Relaxed structures from a DFT study of one Mo atom on free-standing monolayer 1H-MoS2 with two S vacancies, one in each face and as close as they can be, at 6% biaxial tension

They can include metastable forms and reference structures, such as a clean host or a free molecule. Learned potentials proposed many of the starting structures, and made any amorphous part.

A slab (Mo28S52, net moment 2 μB), relaxed in r2SCAN+rVV10:
80
Lattice="15.1323 8.7367 0 -15.1323 8.7367 0 0 0 17" pbc="T T F"
S -5.056 2.924 7.009
S 1.665 2.949 7.002
S 5.045 2.913 7.015
S -1.677 3.014 6.969
S -10.058 5.812 7.029
S -6.723 5.834 7.015
S 3.368 5.84 7.013
S 6.71 5.819 7.015
S 10.043 5.8 7.022
S -3.379 5.875 7.006
S 0.003 5.856 7.028
S -11.741 8.704 7
S -8.388 8.734 7.013
S -5.05 8.747 7.016
S -1.682 8.745 7.015
S 1.689 8.735 7.016
S 5.048 8.726 7.016
S 8.376 8.726 7.01
S 11.727 8.719 6.99
S -6.737 11.64 7.015
S -3.388 11.629 7.012
S 0.004 11.637 7.012
S 3.396 11.611 7.008
S 6.73 11.644 7.014
S -1.722 14.532 6.988
S 1.774 14.517 6.969
Mo -1.82 1.103 8.478
Mo -6.728 3.891 8.512
Mo -3.379 3.942 8.491
Mo -0.007 3.92 8.518
Mo 3.374 3.91 8.508
Mo 6.72 3.88 8.516
Mo -8.391 6.798 8.523
Mo -5.05 6.815 8.518
Mo -1.69 6.819 8.519
Mo 1.691 6.806 8.523
Mo 5.041 6.793 8.521
Mo 8.378 6.786 8.52
Mo 11.717 6.765 8.509
Mo -10.057 9.703 8.508
Mo -6.727 9.707 8.521
Mo -3.369 9.707 8.519
Mo 0.005 9.703 8.514
Mo 3.376 9.693 8.519
Mo 6.72 9.702 8.519
Mo 10.047 9.703 8.494
Mo -13.331 9.773 8.529
Mo -5.067 12.601 8.521
Mo -1.707 12.59 8.496
Mo 1.726 12.58 8.494
Mo 5.059 12.601 8.52
Mo 0.042 15.345 8.473
Mo 3.394 15.51 8.519
Mo -0.053 17.44 9.769
S -5.051 2.922 9.993
S 1.684 2.933 10.031
S 5.045 2.913 10.008
S -1.702 2.966 10.012
S -10.066 5.81 10.019
S -6.72 5.827 10.02
S 3.367 5.832 10.025
S 6.712 5.816 10.023
S 10.054 5.806 10.016
S -3.375 5.854 10.017
S -0.003 5.85 10.018
S -11.745 8.728 10.031
S -8.395 8.737 10.025
S -5.048 8.745 10.024
S -1.679 8.749 10.02
S 1.686 8.74 10.021
S 5.049 8.729 10.024
S 8.394 8.733 10.017
S 11.761 8.738 9.996
S -6.74 11.643 10.024
S -3.373 11.641 10.018
S 0.005 11.642 9.994
S 3.382 11.625 10.019
S 6.736 11.645 10.019
S 1.717 14.524 10.012
S -1.686 14.557 9.996

A slab (Mo28S52, net moment 2 μB), relaxed in r2SCAN+rVV10:
80
Lattice="15.1323 8.7367 0 -15.1323 8.7367 0 0 0 17" pbc="T T F"
S -5.047 2.913 7.016
S -1.667 2.95 7.002
S 5.054 2.924 7.01
S 1.675 3.014 6.97
S -10.045 5.8 7.023
S -6.713 5.819 7.016
S -3.37 5.841 7.014
S 6.721 5.834 7.016
S 10.056 5.812 7.029
S -0.005 5.856 7.029
S 3.377 5.875 7.007
S -11.73 8.72 6.992
S -8.378 8.726 7.011
S -5.051 8.727 7.017
S -1.692 8.735 7.017
S 1.68 8.746 7.016
S 5.047 8.748 7.017
S 8.385 8.734 7.013
S 11.738 8.704 7
S -6.732 11.644 7.015
S -3.399 11.611 7.008
S -0.007 11.636 7.013
S 3.386 11.629 7.012
S 6.735 11.641 7.016
S -1.777 14.516 6.968
S 1.72 14.531 6.988
Mo 1.817 1.104 8.481
Mo -6.722 3.88 8.517
Mo -3.376 3.911 8.509
Mo 0.005 3.92 8.519
Mo 3.377 3.943 8.492
Mo 6.726 3.891 8.513
Mo -11.719 6.765 8.51
Mo -8.38 6.786 8.521
Mo -5.043 6.794 8.522
Mo -1.693 6.806 8.523
Mo 1.688 6.819 8.52
Mo 5.048 6.816 8.518
Mo 8.389 6.798 8.523
Mo -10.049 9.704 8.495
Mo -6.722 9.702 8.519
Mo -3.378 9.693 8.519
Mo -0.008 9.703 8.515
Mo 3.367 9.707 8.52
Mo 6.725 9.707 8.522
Mo 10.054 9.703 8.508
Mo 13.329 9.773 8.53
Mo -5.062 12.601 8.521
Mo -1.728 12.58 8.494
Mo 1.705 12.589 8.496
Mo 5.065 12.601 8.522
Mo -0.045 15.343 8.472
Mo -3.396 15.51 8.519
Mo 0.05 17.438 9.769
S -5.048 2.913 10.009
S -1.687 2.933 10.032
S 5.049 2.922 9.994
S 1.699 2.966 10.014
S -10.057 5.806 10.017
S -6.714 5.816 10.024
S -3.37 5.832 10.025
S 6.718 5.827 10.021
S 10.064 5.81 10.02
S 0 5.851 10.019
S 3.373 5.855 10.018
S -11.763 8.738 9.998
S -8.397 8.733 10.017
S -5.051 8.73 10.025
S -1.688 8.74 10.021
S 1.677 8.749 10.02
S 5.045 8.745 10.025
S 8.393 8.737 10.025
S 11.743 8.729 10.032
S -6.738 11.645 10.02
S -3.385 11.625 10.019
S -0.007 11.642 9.995
S 3.371 11.641 10.019
S 6.738 11.643 10.024
S -1.719 14.524 10.012
S 1.684 14.557 9.996
